Relaxed structures: Fd-3m Mg2GeO4(111) on P63mc ZnO(11-20)

2 cells of Mg2GeO4(111) on 2 of ZnO(11-20), with [1-10] along [1-100]; the film is strained by +3.3% and −3.7% in the plane and +0.3% along its normal. The learned potential PET-MAD placed the film on the substrate, for up to three pairs of terminations. DFT then relaxed up to 6 Å on each side of the interface, with the rest of the substrate held and the rest of the film rigid, and the same atoms of each slab alone.

The interface (16 Ge, 32 Mg, 120 O and 56 Zn atoms), relaxed in r2SCAN+rVV10:
224
Lattice="0 5.5981 0 -10.4037 0 0 0 0 56" pbc="T T F"
O -7.161 0.98 7.24
O -1.96 0.98 7.24
O -9.762 4.628 7.243
O -4.56 4.628 7.243
Zn -5.339 0.711 7.486
Zn -0.137 0.711 7.486
Zn -7.939 4.895 7.489
Zn -2.737 4.895 7.489
Zn -7.803 1.911 8.811
Zn -2.601 1.911 8.811
Zn -5.202 3.692 8.81
Zn 0 3.692 8.81
O -9.773 1.843 8.862
O -4.571 1.843 8.862
O -7.171 3.761 8.861
O -1.97 3.761 8.861
O -7.186 0.95 10.459
Zn -5.211 0.916 10.492
O -1.984 0.95 10.459
Zn -0.009 0.916 10.492
O -9.786 4.651 10.459
Zn -7.811 4.683 10.494
O -4.584 4.651 10.459
Zn -2.61 4.683 10.494
O -9.776 1.866 12.081
Zn -7.801 1.866 12.081
O -4.574 1.866 12.081
Zn -2.599 1.866 12.081
Zn -10.402 3.732 12.081
O -7.175 3.732 12.081
Zn -5.2 3.732 12.081
O -1.974 3.732 12.081
Zn -10.402 0.933 13.697
O -7.175 0.933 13.697
Zn -5.2 0.933 13.697
O -1.974 0.933 13.697
O -9.776 4.665 13.697
Zn -7.801 4.665 13.697
O -4.574 4.665 13.697
Zn -2.599 4.665 13.697
O -9.776 1.866 15.313
Zn -7.801 1.866 15.313
O -4.574 1.866 15.313
Zn -2.599 1.866 15.313
Zn -10.402 3.732 15.313
O -7.175 3.732 15.313
Zn -5.2 3.732 15.313
O -1.974 3.732 15.313
Zn -10.402 0.933 16.929
O -7.175 0.933 16.929
Zn -5.2 0.933 16.929
O -1.974 0.933 16.929
O -9.776 4.665 16.929
Zn -7.801 4.665 16.929
O -4.574 4.665 16.929
Zn -2.599 4.665 16.929
O -9.776 1.866 18.545
Zn -7.801 1.866 18.545
O -4.574 1.866 18.545
Zn -2.599 1.866 18.545
Zn -10.402 3.732 18.545
O -7.175 3.732 18.545
Zn -5.2 3.732 18.545
O -1.974 3.732 18.545
Zn -10.402 0.933 20.161
O -7.175 0.933 20.161
Zn -5.2 0.933 20.161
O -1.974 0.933 20.161
O -9.776 4.665 20.161
Zn -7.801 4.665 20.161
O -4.574 4.665 20.161
Zn -2.599 4.665 20.161
O -9.776 1.866 21.777
Zn -7.801 1.866 21.777
O -4.574 1.866 21.777
Zn -2.599 1.866 21.777
Zn -10.402 3.732 21.777
O -7.175 3.732 21.777
Zn -5.2 3.732 21.777
O -1.974 3.732 21.777
O -7.195 0.919 23.373
Zn -5.224 0.89 23.351
Zn -10.393 0.977 23.437
O -1.968 0.969 23.423
O -4.546 4.644 23.385
O -9.818 4.69 23.399
Zn -7.846 4.671 23.358
Zn -2.579 4.697 23.368
O -4.543 1.803 24.923
O -7.152 3.693 24.896
Zn -7.856 1.869 24.976
Zn -2.59 1.936 25.025
Zn -5.193 3.643 24.96
O -9.826 1.945 25.053
O -1.998 3.813 25.074
Zn -0.002 3.822 25.083
Zn -2.766 4.971 26.407
Zn -5.289 0.85 26.526
O -7.227 0.886 26.526
Zn -7.777 4.628 26.488
O -4.618 4.577 26.615
O -9.777 4.821 26.616
O -1.918 1.047 26.712
Zn -10.321 1.096 26.803
O -4.496 1.828 27.9
Zn -5.467 3.517 28.112
O -7.448 3.578 28.073
Zn -2.712 2.124 28.171
Zn -7.796 1.647 28.279
O -9.783 2.092 28.403
Zn -9.564 4.021 28.422
O -1.879 2.917 29.647
O -7.05 0.615 29.725
O -10.178 5.313 29.704
Mg -0.473 1.544 30.034
O -5.135 3.419 29.967
Mg -6.113 1.932 30.841
Mg -8.586 0.238 30.929
Mg -3.425 3.161 30.942
Mg -6.04 4.81 30.905
Mg -0.888 4.315 30.971
O -1.792 0.363 31.823
O -9.558 1.812 31.774
O -4.376 1.759 31.977
O -7.051 3.294 31.961
O -9.589 4.546 32.1
O -4.335 4.648 32.052
O -6.97 0.47 32.187
O -1.859 3.187 32.213
Ge -3.397 0.421 32.616
Ge -8.689 3.144 32.631
Mg -0.099 0.468 33.126
Mg -5.194 3.222 33.225
Ge -6.956 0.419 33.927
Ge -1.774 3.23 33.93
O -8.672 0.418 34.418
O -3.397 0.43 34.404
O -0.833 1.813 34.447
O -8.641 3.168 34.408
O -6.033 1.834 34.464
O -3.48 3.214 34.465
O -6.043 4.602 34.472
O -0.843 4.644 34.456
Mg -1.716 0.414 35.634
Mg -9.518 1.813 35.634
Mg -4.318 1.813 35.634
Mg -6.918 3.213 35.634
Mg -9.52 4.612 35.634
Mg -4.316 4.612 35.634
O -10.399 0.418 36.818
O -5.217 0.42 36.843
O -7.786 1.819 36.811
O -2.597 1.801 36.816
O -5.197 3.217 36.818
O -0.015 3.219 36.843
O -7.799 4.6 36.816
O -2.584 4.618 36.811
Ge -6.905 0.41 37.425
Ge -1.703 3.209 37.425
Mg -3.45 0.414 38.014
Mg -8.652 3.213 38.014
Ge -10.4 0.417 38.602
Ge -5.198 3.216 38.602
O -6.904 0.409 39.209
O -1.684 0.406 39.185
O -9.506 1.825 39.211
O -4.314 1.808 39.215
O -6.886 3.205 39.185
O -1.702 3.208 39.209
O -9.516 4.607 39.215
O -4.304 4.624 39.211
Mg -5.184 0.414 40.393
Mg -7.786 1.813 40.393
Mg -2.582 1.813 40.393
Mg -10.386 3.213 40.393
Mg -7.784 4.612 40.393
Mg -2.584 4.612 40.393
O -8.685 0.42 41.602
O -3.463 0.418 41.577
O -6.065 1.801 41.575
O -0.851 1.819 41.57
O -8.665 3.217 41.577
O -3.483 3.219 41.602
O -6.052 4.618 41.57
O -0.863 4.6 41.575
Ge -10.373 0.41 42.184
Ge -5.171 3.209 42.184
Mg -6.918 0.414 42.773
Mg -1.716 3.213 42.773
Ge -3.464 0.417 43.361
Ge -8.666 3.216 43.361
O -5.14 0.485 43.946
O -2.498 4.655 43.91
O -10.325 0.382 43.978
O -7.787 1.803 43.957
O -2.59 1.817 43.963
O -10.34 3.166 43.971
O -5.12 3.223 43.961
O -7.75 4.597 43.99
Mg -3.371 3.298 45.022
Mg -0.916 1.689 45.12
Mg -6.163 1.909 45.058
Mg -5.909 4.66 45.176
Mg -8.596 0.456 45.252
Mg -0.751 4.555 45.266
O -6.78 0.459 46.227
O -1.737 3.096 46.169
O -4.19 4.558 46.183
O -6.718 3.275 46.361
O -9.515 4.711 46.441
O -1.654 0.319 46.524
O -9.247 1.937 46.686
Ge -8.368 3.448 47.071
Ge -3.337 5.505 47.398
Mg -10.377 0.596 47.741
O -3.696 1.736 47.654
Ge -2.125 2.728 47.867
Ge -6.659 0.26 48.028
Mg -5.424 3.111 48.038
O -7.896 4.587 48.423
O -5.131 5.068 48.432
O -2.619 4.296 48.526
O -6.787 1.838 48.673
O -0.966 1.899 48.774

The strained slab of Fd-3m Mg2GeO4(111) alone (16 Ge, 32 Mg and 64 O atoms), relaxed in r2SCAN+rVV10:
112
Lattice="0 5.5981 0 -10.4037 0 0 0 0 33.6" pbc="T T F"
O -7.099 0.42 7.247
O -0.19 0.418 7.436
O -5.163 3.221 7.432
Mg -8.748 0.417 8.162
Mg -6.195 1.797 8.198
Mg -6.192 4.646 8.205
Mg -3.689 3.218 8.545
Mg -0.873 1.733 8.57
Mg -0.873 4.701 8.572
O -9.568 1.849 9.547
O -7.052 3.218 9.496
O -1.829 3.217 9.45
O -9.568 4.585 9.547
O -4.405 1.779 9.63
O -4.406 4.656 9.633
O -7.016 0.418 9.738
O -1.881 0.418 9.659
Ge -8.653 3.217 10.197
Ge -3.548 0.419 10.294
Mg -5.369 3.217 10.725
Mg -10.286 0.418 10.801
Ge -6.96 0.418 11.446
Ge -1.774 3.217 11.355
O -0.858 1.82 11.939
O -3.442 3.216 11.921
O -0.857 4.614 11.936
O -8.679 0.417 12.03
O -6.055 1.833 12.044
O -8.657 3.216 11.982
O -6.056 4.601 12.046
O -3.451 0.417 12.061
Mg -1.732 0.417 13.192
Mg -9.534 1.816 13.192
Mg -4.334 1.816 13.192
Mg -6.934 3.216 13.192
Mg -9.536 4.615 13.192
Mg -4.332 4.615 13.192
O -5.233 0.424 14.401
O -0.011 0.421 14.376
O -7.802 1.822 14.369
O -2.613 1.805 14.374
O -5.213 3.22 14.376
O -0.031 3.223 14.401
O -7.815 4.604 14.374
O -2.6 4.621 14.369
Ge -6.921 0.413 14.983
Ge -1.719 3.213 14.983
Mg -3.466 0.417 15.572
Mg -8.668 3.216 15.572
Ge -0.012 0.42 16.16
Ge -5.214 3.219 16.16
O -1.7 0.409 16.743
O -6.901 3.208 16.743
O -6.92 0.412 16.767
O -9.522 1.828 16.769
O -4.33 1.811 16.773
O -1.718 3.211 16.767
O -9.532 4.611 16.773
O -4.32 4.627 16.769
Mg -5.2 0.417 17.951
Mg -7.802 1.816 17.951
Mg -2.598 1.816 17.951
Mg -10.402 3.216 17.951
Mg -7.8 4.615 17.951
Mg -2.6 4.615 17.951
O -3.479 0.421 19.135
O -6.081 1.805 19.133
O -0.866 1.822 19.128
O -8.681 3.22 19.135
O -6.068 4.621 19.128
O -0.879 4.604 19.133
O -8.701 0.424 19.16
O -3.499 3.223 19.16
Ge -10.389 0.413 19.742
Ge -5.187 3.213 19.742
Mg -6.934 0.417 20.331
Mg -1.732 3.216 20.331
Ge -3.48 0.42 20.919
Ge -8.682 3.219 20.919
O -10.34 0.385 21.536
O -5.156 0.489 21.505
O -7.803 1.806 21.515
O -2.606 1.82 21.521
O -10.356 3.169 21.529
O -5.136 3.226 21.52
O -7.766 4.6 21.548
O -2.514 4.659 21.468
Mg -6.179 1.912 22.616
Mg -3.387 3.302 22.58
Mg -0.932 1.693 22.678
Mg -5.925 4.663 22.734
Mg -8.612 0.46 22.81
Mg -0.767 4.558 22.824
O -1.753 3.099 23.727
O -4.206 4.562 23.741
O -6.796 0.463 23.785
O -6.734 3.279 23.919
O -9.531 4.714 23.999
O -1.669 0.322 24.082
O -9.263 1.94 24.244
Ge -8.384 3.451 24.629
Ge -3.353 5.508 24.956
O -3.712 1.74 25.212
Mg -10.393 0.599 25.299
Ge -2.141 2.732 25.425
Ge -6.675 0.263 25.586
Mg -5.439 3.114 25.596
O -7.912 4.59 25.981
O -5.147 5.071 25.99
O -2.635 4.299 26.084
O -6.803 1.841 26.231
O -0.982 1.902 26.332

The interface (16 Ge, 32 Mg, 120 O and 56 Zn atoms), relaxed in r2SCAN+rVV10:
224
Lattice="0 5.5981 0 -10.4037 0 0 0 0 56" pbc="T T F"
O -7.161 0.98 7.612
O -1.96 0.98 7.612
O -9.762 4.628 7.614
O -4.56 4.628 7.614
Zn -5.339 0.711 7.857
Zn -0.137 0.711 7.857
Zn -7.939 4.895 7.86
Zn -2.737 4.895 7.86
O -9.773 1.843 9.233
O -4.571 1.843 9.233
Zn -7.803 1.911 9.182
Zn -2.601 1.911 9.182
Zn -5.202 3.692 9.181
Zn 0 3.692 9.181
O -7.171 3.761 9.232
O -1.97 3.761 9.232
O -7.186 0.95 10.83
O -1.984 0.95 10.83
O -9.786 4.651 10.83
O -4.584 4.651 10.83
Zn -5.211 0.916 10.863
Zn -0.009 0.916 10.863
Zn -7.811 4.683 10.865
Zn -2.61 4.683 10.865
O -9.776 1.866 12.452
Zn -7.801 1.866 12.452
O -4.574 1.866 12.452
Zn -2.599 1.866 12.452
Zn -10.402 3.732 12.452
O -7.175 3.732 12.452
Zn -5.2 3.732 12.452
O -1.974 3.732 12.452
Zn -10.402 0.933 14.068
O -7.175 0.933 14.068
Zn -5.2 0.933 14.068
O -1.974 0.933 14.068
O -9.776 4.665 14.068
Zn -7.801 4.665 14.068
O -4.574 4.665 14.068
Zn -2.599 4.665 14.068
O -9.776 1.866 15.684
Zn -7.801 1.866 15.684
O -4.574 1.866 15.684
Zn -2.599 1.866 15.684
Zn -10.402 3.732 15.684
O -7.175 3.732 15.684
Zn -5.2 3.732 15.684
O -1.974 3.732 15.684
Zn -10.402 0.933 17.3
O -7.175 0.933 17.3
Zn -5.2 0.933 17.3
O -1.974 0.933 17.3
O -9.776 4.665 17.3
Zn -7.801 4.665 17.3
O -4.574 4.665 17.3
Zn -2.599 4.665 17.3
O -9.776 1.866 18.916
Zn -7.801 1.866 18.916
O -4.574 1.866 18.916
Zn -2.599 1.866 18.916
Zn -10.402 3.732 18.916
O -7.175 3.732 18.916
Zn -5.2 3.732 18.916
O -1.974 3.732 18.916
Zn -10.402 0.933 20.532
O -7.175 0.933 20.532
Zn -5.2 0.933 20.532
O -1.974 0.933 20.532
O -9.776 4.665 20.532
Zn -7.801 4.665 20.532
O -4.574 4.665 20.532
Zn -2.599 4.665 20.532
O -9.776 1.866 22.148
Zn -7.801 1.866 22.148
O -4.574 1.866 22.148
Zn -2.599 1.866 22.148
Zn -10.402 3.732 22.148
O -7.175 3.732 22.148
Zn -5.2 3.732 22.148
O -1.974 3.732 22.148
O -7.163 0.888 23.698
Zn -5.186 0.914 23.741
Zn -0.021 0.917 23.752
O -1.986 0.958 23.802
O -9.787 4.648 23.795
Zn -7.808 4.644 23.753
O -4.583 4.648 23.782
Zn -2.614 4.681 23.755
Zn -7.839 1.851 25.229
O -4.539 1.894 25.283
O -7.182 3.682 25.343
O -9.804 1.833 25.389
Zn -2.587 1.922 25.436
Zn -5.192 3.732 25.441
Zn -0.011 3.711 25.416
O -1.974 3.802 25.398
O -7.13 0.811 26.756
Zn -5.148 0.948 26.907
Zn -7.881 4.638 26.919
Zn -0.027 0.877 27.019
O -4.556 4.706 27.042
Zn -2.598 4.819 26.953
O -9.836 4.598 27.106
O -1.968 1.106 27.159
Zn -7.7 1.948 28.105
O -4.616 2.042 28.313
O -7.145 3.707 28.435
O -9.577 1.828 28.506
O -1.973 4.012 28.616
Zn -2.786 2.224 28.68
Zn -0.092 3.553 28.686
Zn -5.18 3.801 28.696
Mg -2.331 5.268 30.11
Mg -7.372 3.688 30.32
Mg -9.505 1.293 30.382
O -2.992 1.518 30.588
O -5.526 0.512 30.811
O -0.202 3.085 30.818
O -5.461 3.381 30.752
O -8.593 5.063 30.776
O -0.643 0.249 30.99
O -7.992 2.12 31.148
Ge -4.637 1.884 31.339
O -2.952 4.068 31.373
Ge -10.012 4.529 31.651
Mg -1.535 1.964 31.9
Mg -5.849 4.818 32.162
Ge -7.905 1.895 32.872
Ge -2.792 4.573 32.995
O -4.457 1.914 33.178
O -6.999 3.356 33.345
O -7.008 0.463 33.388
O -1.915 0.464 33.38
O -9.602 1.813 33.374
O -9.735 4.597 33.386
O -1.802 3.19 33.508
O -4.468 4.694 33.538
Mg -0.165 0.456 34.531
Mg -7.925 4.673 34.547
Mg -5.351 0.485 34.61
Mg -2.727 1.831 34.601
Mg -0.11 3.192 34.595
Mg -5.356 3.254 34.567
O -8.812 0.437 35.774
O -3.598 0.455 35.77
O -6.23 1.855 35.801
O -1.009 1.853 35.777
O -3.61 3.236 35.774
O -8.8 3.254 35.77
O -6.211 4.652 35.777
O -1.028 4.654 35.801
Ge -7.918 1.845 36.384
Ge -2.716 4.644 36.384
Mg -4.463 1.849 36.972
Mg -9.665 4.648 36.972
Ge -1.009 1.852 37.561
Ge -6.211 4.651 37.561
O -2.697 1.841 38.144
O -7.899 4.64 38.144
O -0.126 0.444 38.174
O -5.317 0.461 38.17
O -7.917 1.844 38.168
O -5.327 3.243 38.174
O -0.116 3.26 38.17
O -2.716 4.643 38.168
Mg -8.797 0.449 39.352
Mg -3.597 0.449 39.351
Mg -6.197 1.849 39.352
Mg -8.799 3.248 39.351
Mg -3.596 3.248 39.352
Mg -0.995 4.648 39.352
O -1.876 0.437 40.533
O -7.066 0.455 40.529
O -4.477 1.853 40.536
O -7.078 3.236 40.533
O -1.864 3.254 40.529
O -9.679 4.652 40.536
O -9.698 1.855 40.56
O -4.496 4.654 40.56
Ge -0.983 1.845 41.143
Ge -6.184 4.644 41.143
Mg -7.931 1.849 41.731
Mg -2.729 4.648 41.731
Ge -4.477 1.852 42.32
Ge -9.679 4.651 42.32
O -3.594 0.444 42.933
O -8.785 0.461 42.929
O -6.165 1.841 42.903
O -0.982 1.844 42.927
O -8.795 3.243 42.933
O -3.584 3.26 42.929
O -6.183 4.643 42.927
O -0.963 4.64 42.903
Mg -7.069 0.424 44.103
Mg -9.68 1.802 44.14
Mg -1.831 3.272 44.123
Mg -4.469 4.652 44.065
Mg -1.832 0.469 44.182
Mg -7.003 3.239 44.212
O -5.323 0.524 45.051
O -0.119 0.39 45.349
O -2.651 1.931 45.299
O -0.162 3.158 45.266
O -7.901 4.646 45.26
O -5.306 3.351 45.381
O -2.8 4.714 45.373
O -7.937 1.84 45.472
Ge -4.36 1.883 45.674
Ge -9.582 4.546 45.708
Mg -5.573 5.17 46.732
Mg -0.977 2.105 46.858
Ge -7.999 1.62 47.242
Ge -2.745 4.781 47.181
O -4.49 1.283 47.297
O -9.462 4.227 47.438
O -7.003 0.279 47.818
O -1.959 0.643 47.776
O -9.605 1.382 47.914
O -1.575 3.682 47.867
O -4.288 4.279 47.893
O -7.017 2.814 48.194
Mg -0.38 5.319 48.221
Mg -5.109 2.644 48.351
Mg -7.922 4.402 48.383

The strained slab of Fd-3m Mg2GeO4(111) alone (16 Ge, 32 Mg and 64 O atoms), relaxed in r2SCAN+rVV10:
112
Lattice="0 5.5981 0 -10.4037 0 0 0 0 32" pbc="T T F"
Mg -9.677 1.612 6.987
Mg -2.083 5.449 7.028
O -0.171 0.018 7.143
Mg -6.808 2.516 7.163
O -2.893 1.5 7.438
O -7.997 4.171 7.418
O -5.6 0.889 7.481
O -0.193 3.086 7.534
O -5.226 3.457 7.556
O -8.129 1.403 7.913
O -2.708 4.078 8.061
Ge -9.592 4.423 8.109
Ge -4.435 2.001 8.164
Mg -6.207 4.915 8.493
Mg -1.615 2.368 8.633
Ge -8.021 1.748 9.647
Ge -2.837 4.684 9.684
O -9.659 4.643 9.879
O -1.884 0.557 9.957
O -4.385 1.923 9.972
O -7.071 3.192 9.983
O -4.548 4.736 10.05
O -7.032 0.364 10.091
O -9.707 1.852 10.079
O -1.872 3.33 10.306
Mg -0.188 0.445 11.146
Mg -5.361 0.478 11.232
Mg -5.359 3.273 11.17
Mg -7.913 4.6 11.213
Mg -2.72 1.853 11.29
Mg -0.124 3.23 11.253
O -8.811 0.435 12.422
O -3.597 0.452 12.417
O -6.23 1.853 12.449
O -1.008 1.85 12.424
O -3.609 3.234 12.422
O -8.799 3.252 12.417
O -6.21 4.649 12.424
O -1.028 4.652 12.449
Ge -7.918 1.843 13.031
Ge -2.716 4.642 13.031
Mg -4.463 1.846 13.62
Mg -9.664 4.645 13.62
Ge -1.008 1.849 14.208
Ge -6.21 4.648 14.208
O -0.125 0.442 14.822
O -5.317 0.458 14.817
O -7.917 1.841 14.815
O -2.696 1.838 14.791
O -5.327 3.241 14.822
O -0.115 3.257 14.817
O -7.898 4.637 14.791
O -2.715 4.641 14.815
Mg -8.797 0.446 16
Mg -3.596 0.446 15.999
Mg -6.196 1.846 15.999
Mg -8.798 3.245 15.999
Mg -3.595 3.245 16
Mg -0.994 4.645 15.999
O -1.875 0.435 17.181
O -7.065 0.452 17.176
O -9.697 1.853 17.208
O -4.476 1.85 17.183
O -7.077 3.234 17.181
O -1.863 3.252 17.176
O -9.678 4.649 17.183
O -4.496 4.652 17.208
Ge -0.982 1.843 17.791
Ge -6.184 4.642 17.791
Mg -7.93 1.846 18.379
Mg -2.729 4.645 18.379
Ge -4.476 1.849 18.968
Ge -9.678 4.648 18.968
O -3.593 0.442 19.581
O -8.785 0.458 19.576
O -6.164 1.838 19.55
O -0.981 1.841 19.575
O -8.795 3.241 19.581
O -3.583 3.257 19.576
O -6.183 4.641 19.575
O -0.962 4.637 19.55
Mg -4.468 4.649 20.713
Mg -7.068 0.422 20.751
Mg -1.831 0.467 20.83
Mg -9.679 1.8 20.788
Mg -1.83 3.27 20.771
Mg -7.002 3.236 20.859
O -5.323 0.521 21.699
O -2.65 1.929 21.947
O -0.162 3.155 21.914
O -7.901 4.643 21.908
O -0.118 0.387 21.997
O -5.305 3.348 22.029
O -2.799 4.711 22.021
O -7.936 1.837 22.119
Ge -4.36 1.88 22.322
Ge -9.582 4.543 22.356
Mg -5.572 5.167 23.38
Mg -0.976 2.102 23.506
Ge -2.744 4.779 23.828
O -4.489 1.28 23.945
Ge -7.998 1.617 23.89
O -9.461 4.224 24.086
O -1.958 0.64 24.424
O -7.003 0.276 24.465
O -1.575 3.68 24.515
O -4.287 4.277 24.541
O -9.604 1.38 24.562
O -7.016 2.812 24.842
Mg -0.379 5.316 24.868
Mg -5.108 2.641 24.999
Mg -7.921 4.4 25.03

The interface (16 Ge, 32 Mg, 120 O and 56 Zn atoms), relaxed in r2SCAN+rVV10:
224
Lattice="0 5.5981 0 -10.4037 0 0 0 0 56" pbc="T T F"
O -7.161 0.98 7.262
O -1.96 0.98 7.262
O -9.762 4.628 7.264
O -4.56 4.628 7.264
Zn -5.339 0.711 7.508
Zn -0.137 0.711 7.508
Zn -7.939 4.895 7.51
Zn -2.737 4.895 7.51
Zn -7.803 1.911 8.832
Zn -2.601 1.911 8.832
Zn -5.202 3.692 8.831
Zn 0 3.692 8.831
O -9.773 1.843 8.884
O -4.571 1.843 8.884
O -7.171 3.761 8.882
O -1.97 3.761 8.882
O -7.186 0.95 10.48
Zn -5.211 0.916 10.514
O -1.984 0.95 10.48
Zn -0.009 0.916 10.514
O -9.786 4.651 10.481
Zn -7.811 4.683 10.515
O -4.584 4.651 10.481
Zn -2.61 4.683 10.515
O -9.776 1.866 12.103
Zn -7.801 1.866 12.103
O -4.574 1.866 12.103
Zn -2.599 1.866 12.103
Zn -10.402 3.732 12.103
O -7.175 3.732 12.103
Zn -5.2 3.732 12.103
O -1.974 3.732 12.103
Zn -10.402 0.933 13.719
O -7.175 0.933 13.719
Zn -5.2 0.933 13.719
O -1.974 0.933 13.719
O -9.776 4.665 13.719
Zn -7.801 4.665 13.719
O -4.574 4.665 13.719
Zn -2.599 4.665 13.719
O -9.776 1.866 15.335
Zn -7.801 1.866 15.335
O -4.574 1.866 15.335
Zn -2.599 1.866 15.335
Zn -10.402 3.732 15.335
O -7.175 3.732 15.335
Zn -5.2 3.732 15.335
O -1.974 3.732 15.335
Zn -10.402 0.933 16.951
O -7.175 0.933 16.951
Zn -5.2 0.933 16.951
O -1.974 0.933 16.951
O -9.776 4.665 16.951
Zn -7.801 4.665 16.951
O -4.574 4.665 16.951
Zn -2.599 4.665 16.951
O -9.776 1.866 18.567
Zn -7.801 1.866 18.567
O -4.574 1.866 18.567
Zn -2.599 1.866 18.567
Zn -10.402 3.732 18.567
O -7.175 3.732 18.567
Zn -5.2 3.732 18.567
O -1.974 3.732 18.567
Zn -10.402 0.933 20.183
O -7.175 0.933 20.183
Zn -5.2 0.933 20.183
O -1.974 0.933 20.183
O -9.776 4.665 20.183
Zn -7.801 4.665 20.183
O -4.574 4.665 20.183
Zn -2.599 4.665 20.183
O -9.776 1.866 21.799
Zn -7.801 1.866 21.799
O -4.574 1.866 21.799
Zn -2.599 1.866 21.799
Zn -10.402 3.732 21.799
O -7.175 3.732 21.799
Zn -5.2 3.732 21.799
O -1.974 3.732 21.799
Zn -7.865 4.715 23.315
O -7.177 0.934 23.387
Zn -5.204 0.954 23.445
O -9.834 4.669 23.439
O -4.545 4.692 23.395
Zn -2.582 4.679 23.38
O -1.985 0.954 23.462
Zn -0.002 0.964 23.461
O -7.167 3.679 24.79
Zn -7.847 1.873 24.998
Zn -5.233 3.741 24.969
O -1.966 3.707 25.027
O -9.832 1.839 25.135
O -4.564 1.889 25.068
Zn -2.604 1.856 25.104
Zn -10.383 3.727 25.101
Zn -7.879 4.661 26.316
Zn -2.692 4.798 26.371
O -7.138 0.822 26.469
O -4.579 4.74 26.58
O -9.827 4.681 26.702
O -2.026 0.922 26.799
Zn -5.226 1.046 26.752
Zn -0.016 0.96 26.875
O -7.357 3.48 27.695
Zn -5.475 3.798 28.013
Zn -7.784 1.638 28.115
O -4.666 1.991 28.375
Zn -2.913 1.29 28.542
O -9.693 1.757 28.487
Zn -9.453 3.754 28.476
O -1.723 2.253 29.641
O -0.342 4.695 29.62
O -6.962 1.195 29.768
O -5.49 4.35 29.865
O -2.915 5.109 29.942
O -8.183 4.082 30.132
Mg -0.183 0.992 30.206
Mg -5.514 2.441 30.395
Ge -1.651 3.83 30.378
Ge -6.842 5.233 30.501
Ge -3.294 0.218 31.59
Ge -8.503 3.189 31.667
O -9.458 1.707 31.778
O -4.253 1.691 31.777
O -1.574 0.424 32.012
O -6.779 2.982 32.076
O -1.652 3.309 32.084
O -6.841 0.128 32.201
O -4.215 4.554 32.301
O -9.456 4.437 32.362
Mg -0.725 1.789 33.187
Mg -3.369 3.09 33.225
Mg -8.588 0.297 33.27
Mg -5.94 1.619 33.263
Mg -5.925 4.401 33.347
Mg -0.764 4.609 33.325
O -7.727 1.699 34.424
O -2.515 1.692 34.396
O -5.091 0.287 34.527
O -10.29 0.376 34.48
O -5.067 3.022 34.479
O -10.311 3.099 34.518
O -7.677 4.472 34.502
O -2.476 4.506 34.487
Ge -3.395 0.297 35.077
Ge -8.617 3.097 35.083
Mg -6.871 0.293 35.664
Mg -1.669 3.092 35.664
Ge -10.325 0.296 36.253
Ge -5.123 3.095 36.253
O -8.638 0.285 36.836
O -3.436 3.084 36.836
O -3.417 0.288 36.86
O -6.007 1.688 36.866
O -0.815 1.704 36.862
O -8.619 3.087 36.86
O -6.017 4.503 36.862
O -0.805 4.487 36.866
Mg -5.138 0.293 38.044
Mg -7.739 1.692 38.044
Mg -2.536 1.692 38.043
Mg -10.339 3.092 38.044
Mg -7.738 4.491 38.043
Mg -2.537 4.491 38.044
O -6.858 0.297 39.228
O -9.471 1.698 39.221
O -4.257 1.681 39.225
O -1.656 3.096 39.228
O -9.458 4.48 39.225
O -4.269 4.497 39.221
O -1.636 0.3 39.252
O -6.838 3.099 39.252
Ge -10.352 0.29 39.835
Ge -5.15 3.089 39.835
Mg -3.403 0.293 40.423
Mg -8.605 3.092 40.423
Ge -6.857 0.296 41.012
Ge -1.656 3.095 41.012
O -10.353 0.288 41.619
O -5.17 0.285 41.595
O -7.751 1.704 41.621
O -2.539 1.688 41.625
O -10.372 3.084 41.595
O -5.151 3.087 41.619
O -7.741 4.487 41.625
O -2.549 4.503 41.621
Mg -1.67 0.293 42.803
Mg -9.471 1.692 42.803
Mg -4.271 1.692 42.803
Mg -6.872 3.092 42.803
Mg -9.473 4.491 42.803
Mg -4.27 4.491 42.803
O -3.39 0.293 43.936
O -5.996 1.705 43.948
O -5.994 4.477 43.949
O -8.617 0.293 43.963
O -8.594 3.092 44.017
O -0.793 1.694 44.055
O -3.378 3.092 44.07
O -0.795 4.488 44.053
Ge -6.899 0.291 44.553
Ge -1.71 3.091 44.637
Mg -10.227 0.292 45.191
Mg -5.306 3.091 45.265
Ge -3.49 0.292 45.704
Ge -8.584 3.09 45.804
O -6.959 0.292 46.263
O -1.822 0.293 46.333
O -9.502 1.72 46.449
O -4.35 1.654 46.358
O -9.501 4.46 46.446
O -4.35 4.529 46.358
O -6.98 3.092 46.498
O -1.765 3.091 46.549
Mg -0.812 1.607 47.419
Mg -3.621 3.092 47.438
Mg -0.81 4.577 47.416
Mg -8.679 0.291 47.806
Mg -6.12 1.669 47.781
Mg -6.122 4.518 47.782
O -0.12 0.291 48.557
O -5.091 3.093 48.556
O -7.037 0.294 48.728
